Relaxed crystal structures

RuAs (Pnma), relaxed in r2SCAN:
{"group": "Pnma", "cell": {"a": 5.735, "b": 3.345, "c": 6.346}, "sites": [["Ru", "4c", 0.0028, 0.25, 0.2044], ["As", "4c", 0.3037, 0.25, 0.9304]]}

U2Ru6B (Fm-3m), relaxed in r2SCAN:
{"group": "Fm-3m", "cell": {"a": 8.095}, "sites": [["U", "8c", 0.25, 0.25, 0.25], ["Ru", "24e", 0.256, 0, 0], ["B", "4a", 0, 0, 0]]}

Ta5MnRu6 (Immm), relaxed in r2SCAN:
{"group": "Immm", "cell": {"a": 4.448, "b": 6.255, "c": 13.325}, "sites": [["Ta", "2a", 0, 0, 0], ["Ta", "4i", 0, 0, 0.337], ["Ta", "4j", 0.5, 0, 0.1652], ["Mn", "2d", 0.5, 0, 0.5], ["Ru", "4h", 0, 0.2514, 0.5], ["Ru", "8l", 0, 0.2492, 0.1686]]}

Tm5URu6 (Immm), relaxed in r2SCAN:
{"group": "Immm", "cell": {"a": 4.773, "b": 6.708, "c": 13.89}, "sites": [["Tm", "2a", 0, 0, 0], ["Tm", "4i", 0, 0, 0.3239], ["Tm", "4j", 0.5, 0, 0.1632], ["U", "2d", 0.5, 0, 0.5], ["Ru", "4h", 0, 0.2295, 0.5], ["Ru", "8l", 0, 0.2683, 0.1551]]}

TmRu (Pm-3m), relaxed in r2SCAN:
{"group": "Pm-3m", "cell": {"a": 3.326}, "sites": [["Tm", "1a", 0, 0, 0], ["Ru", "1b", 0.5, 0.5, 0.5]]}

V3Ru4Si (R-3m), relaxed in r2SCAN:
{"group": "R-3m", "cell": {"a": 4.181, "c": 20.723}, "sites": [["V", "3a", 0, 0, 0], ["V", "6c", 0, 0, 0.2524], ["Ru", "6c", 0, 0, 0.1272], ["Ru", "6c", 0, 0, 0.3793], ["Si", "3b", 0, 0, 0.5]]}

V3Ru4Si (Im-3m), relaxed in r2SCAN:
{"group": "Im-3m", "cell": {"a": 5.947}, "sites": [["Si", "2a", 0, 0, 0], ["V", "6b", 0, 0.5, 0.5], ["Ru", "8c", 0.25, 0.25, 0.25]]}
